Relaxed crystal structures

SnTe2 (P-3m1), relaxed in optB86b-vdW:
{"group": "P-3m1", "cell": {"a": 4.352, "c": 5.694}, "sites": [["Sn", "1a", 0, 0, 0], ["Te", "2d", "1/3", "2/3", 0.307]]}

Pt2Cu (P-3m1), relaxed in optB86b-vdW:
{"group": "P-3m1", "cell": {"a": 2.734, "c": 6.627}, "sites": [["Cu", "1a", 0, 0, 0], ["Pt", "2d", "1/3", "2/3", 0.3189]]}

Pt2Hg (P-3m1), relaxed in optB86b-vdW:
{"group": "P-3m1", "cell": {"a": 2.919, "c": 6.847}, "sites": [["Hg", "1a", 0, 0, 0], ["Pt", "2d", "1/3", "2/3", 0.3373]]}

Pt2Ag (P-3m1), relaxed in optB86b-vdW:
{"group": "P-3m1", "cell": {"a": 2.778, "c": 7.084}, "sites": [["Ag", "1a", 0, 0, 0], ["Pt", "2d", "1/3", "2/3", 0.3344]]}

Pd2Hg (P-3m1), relaxed in optB86b-vdW:
{"group": "P-3m1", "cell": {"a": 2.954, "c": 6.65}, "sites": [["Hg", "1a", 0, 0, 0], ["Pd", "2d", "1/3", "2/3", 0.3367]]}

RePt2 (P-3m1), relaxed in optB86b-vdW:
{"group": "P-3m1", "cell": {"a": 2.773, "c": 6.786}, "sites": [["Re", "1a", 0, 0, 0], ["Pt", "2d", "1/3", "2/3", 0.3239]]}

RePt2 (P-3m1), relaxed in LDA:
{"group": "P-3m1", "cell": {"a": 2.74, "c": 6.706}, "sites": [["Re", "1a", 0, 0, 0], ["Pt", "2d", "1/3", "2/3", 0.3244]]}

TcPt2 (P-3m1), relaxed in optB86b-vdW:
{"group": "P-3m1", "cell": {"a": 2.76, "c": 6.784}, "sites": [["Tc", "1a", 0, 0, 0], ["Pt", "2d", "1/3", "2/3", 0.3233]]}

OsPt2 (P-3m1), relaxed in optB86b-vdW:
{"group": "P-3m1", "cell": {"a": 2.766, "c": 6.752}, "sites": [["Os", "1a", 0, 0, 0], ["Pt", "2d", "1/3", "2/3", 0.3249]]}

PtHg2 (P-3m1), relaxed in optB86b-vdW:
{"group": "P-3m1", "cell": {"a": 4.672, "c": 3.025}, "sites": [["Pt", "1a", 0, 0, 0], ["Hg", "2d", "1/3", "2/3", 0.3013]]}

SrPb2 (P-3m1), relaxed in optB86b-vdW:
{"group": "P-3m1", "cell": {"a": 4.833, "c": 5.113}, "sites": [["Sr", "1a", 0, 0, 0], ["Pb", "2d", "1/3", "2/3", 0.3678]]}

CaPb2 (P-3m1), relaxed in optB86b-vdW:
{"group": "P-3m1", "cell": {"a": 4.739, "c": 4.884}, "sites": [["Ca", "1a", 0, 0, 0], ["Pb", "2d", "1/3", "2/3", 0.352]]}

TlBi2 (P-3m1), relaxed in optB86b-vdW:
{"group": "P-3m1", "cell": {"a": 4.414, "c": 6.114}, "sites": [["Tl", "1a", 0, 0, 0], ["Bi", "2d", "1/3", "2/3", 0.3513]]}

TlBi2 (P6/mmm), relaxed in optB86b-vdW:
{"group": "P6/mmm", "cell": {"a": 5.674, "c": 3.387}, "sites": [["Tl", "1a", 0, 0, 0], ["Bi", "2d", "1/3", "2/3", 0.5]]}

RhPt2 (P-3m1), relaxed in optB86b-vdW:
{"group": "P-3m1", "cell": {"a": 2.762, "c": 6.747}, "sites": [["Rh", "1a", 0, 0, 0], ["Pt", "2d", "1/3", "2/3", 0.328]]}

RhPt2 (P-3m1), relaxed in r2SCAN+D3:
{"group": "P-3m1", "cell": {"a": 2.752, "c": 6.72}, "sites": [["Rh", "1a", 0, 0, 0], ["Pt", "2d", "1/3", "2/3", 0.3272]]}

Pd2Pt (P-3m1), relaxed in optB86b-vdW:
{"group": "P-3m1", "cell": {"a": 2.766, "c": 6.806}, "sites": [["Pt", "1a", 0, 0, 0], ["Pd", "2d", "1/3", "2/3", 0.3351]]}

Pd2Pt (Pnma), relaxed in optB86b-vdW:
{"group": "Pnma", "cell": {"a": 7.837, "b": 2.764, "c": 8.324}, "sites": [["Pd", "4c", 0.1259, 0.25, 0.2528], ["Pd", "4c", 0.1262, 0.25, 0.5823], ["Pt", "4c", 0.1231, 0.25, 0.9157]]}

Pd2Pt (C2/m), relaxed in optB86b-vdW:
{"group": "C2/m", "cell": {"a": 4.795, "b": 8.305, "c": 4.8, "beta": 109.41}, "sites": [["Pt", "4g", 0, 0.1661, 0], ["Pd", "2b", 0, 0.5, 0], ["Pd", "2c", 0, 0, 0.5], ["Pd", "4h", 0, 0.3327, 0.5]]}

Pd2Pt (Immm), relaxed in optB86b-vdW:
{"group": "Immm", "cell": {"a": 2.764, "b": 3.924, "c": 8.316}, "sites": [["Pt", "2a", 0, 0, 0], ["Pd", "4i", 0, 0, 0.3337]]}
